Relaxed crystal structures

Cr3O4 (I41/amd), relaxed in r2SCAN+U:
{"group": "I4_1/amd", "origin": 2, "cell": {"a": 6.203, "c": 7.566}, "sites": [["Cr", "4a", 0, 0.75, 0.125], ["Cr", "8d", 0, 0, 0.5], ["O", "16h", 0, 0.4556, 0.2389]]}

LuCrO3 (R-3), relaxed in r2SCAN+U:
{"group": "R-3", "cell": {"a": 5.304, "c": 14.274}, "sites": [["Lu", "6c", 0, 0, 0.3646], ["Cr", "6c", 0, 0, 0.1567], ["O", "18f", 0.309, 0.0252, 0.2446]]}

Lu3CrO6 (R-3), relaxed in r2SCAN+U:
{"group": "R-3", "cell": {"a": 9.155, "c": 10.535}, "sites": [["Lu", "18f", 0.0425, 0.2672, 0.2031], ["Cr", "3a", 0, 0, 0], ["Cr", "3b", 0, 0, 0.5], ["O", "18f", 0.0265, 0.2043, 0.4026], ["O", "18f", 0.1847, 0.1566, 0.1162]]}

LuCrO3 (R3c), relaxed in r2SCAN+U:
{"group": "R3c", "cell": {"a": 5.334, "c": 13.498}, "sites": [["Lu", "6a", 0, 0, 0.29], ["Cr", "6a", 0, 0, 0.0098], ["O", "18b", 0.0694, 0.3492, 0.0836]]}
